Relaxed point defects in TiTaC2 (P4/mmm)

Each is one defect in a periodic cell, named by the atoms that it adds and removes. Nearby atoms may have rearranged, and its site needn't be the most stable one. Unless it was free, the lattice is the bulk crystal's, which may come from another functional.

One C vacancy (C33Ta17Ti17), relaxed in r2SCAN:
67
Lattice="3.1152 0 8.7829 6.2303 -6.2303 -4.3915 9.3455 3.1152 0" pbc="T T T"
C 10.894 -4.673 -4.388
Ta 10.882 -4.676 -2.198
C 6.236 -3.122 -2.208
C 9.338 -3.121 -2.208
C 12.462 -3.117 -2.193
C 15.58 -3.106 -2.208
Ta 7.788 -1.587 -2.211
Ta 10.908 -1.551 -2.179
Ta 14.043 -1.558 -2.209
Ta 7.784 -4.673 -2.066
C 7.783 -4.674 -0.014
C 10.908 -4.671 0.014
Ti 6.201 -3.096 0.006
Ti 9.347 -3.077 -0.003
Ti 12.478 -3.097 -0.007
Ti 15.559 -3.133 0.007
C 7.789 -1.553 0
C 14.013 -1.558 -0.001
C 4.66 -1.547 0.002
C 10.904 -1.55 -0.001
Ti 3.206 -0.085 0.005
Ti 6.261 0.018 0
Ti 9.351 -0.006 -0.003
Ti 12.441 -0.018 0
C 7.797 1.568 -0.001
C 10.903 1.566 0
Ti 9.259 3.032 -0.005
Ta 10.907 -4.673 2.066
Ta 7.809 -4.669 2.198
C 6.229 -3.114 2.193
C 9.347 -3.121 2.208
C 12.457 -3.124 2.208
C 15.574 -3.113 2.193
Ta 4.675 -1.559 2.211
Ta 7.785 -1.557 2.181
Ta 10.901 -1.58 2.208
Ta 14.018 -1.558 2.178
C 3.114 0.005 2.183
C 6.232 -0.001 2.199
C 9.347 0 2.196
C 12.459 0 2.196
Ta 7.788 1.558 2.213
Ta 10.905 1.58 2.184
C 7.797 -4.673 4.388
Ti 6.199 -3.133 4.391
Ti 15.576 -3.115 4.391
Ti 9.255 -3.03 4.386
Ti 12.548 -3.032 4.397
C 4.671 -1.562 4.391
C 7.8 -1.568 4.389
C 10.903 -1.566 4.391
C 14.009 -1.568 4.392
Ti 3.113 -0.038 4.395
Ti 6.259 -0.019 4.386
Ti 9.365 0.018 4.391
Ti 12.455 0.006 4.395
C 10.902 1.55 4.392
C 7.793 1.558 4.392
Ta 7.788 -1.558 6.587
Ta 4.673 -1.528 6.602
C 3.122 0.006 6.599
C 6.225 0.007 6.599
C 9.349 0.002 6.589
C 12.461 0 6.587
C 15.573 -0.002 6.586
Ta 7.763 1.558 6.601
Ta 10.898 1.551 6.57
